Relaxed crystal structures

Zn2Sc2O5 (R3m), relaxed in r2SCAN+rVV10:
{"group": "R3m", "cell": {"a": 3.334, "c": 33.988}, "sites": [["Zn", "3a", 0, 0, 0], ["Zn", "3a", 0, 0, 0.1607], ["Sc", "3a", 0, 0, 0.4138], ["Sc", "3a", 0, 0, 0.5801], ["O", "3a", 0, 0, 0.0808], ["O", "3a", 0, 0, 0.2181], ["O", "3a", 0, 0, 0.3516], ["O", "3a", 0, 0, 0.4765], ["O", "3a", 0, 0, 0.9427]]}

Y2Sc2Ga2O (I4/mmm), relaxed in r2SCAN+rVV10:
{"group": "I4/mmm", "cell": {"a": 4.284, "c": 15.329}, "sites": [["Y", "4e", 0, 0, 0.1689], ["Sc", "4c", 0, 0.5, 0], ["Ga", "4e", 0, 0, 0.3693], ["O", "2a", 0, 0, 0]]}
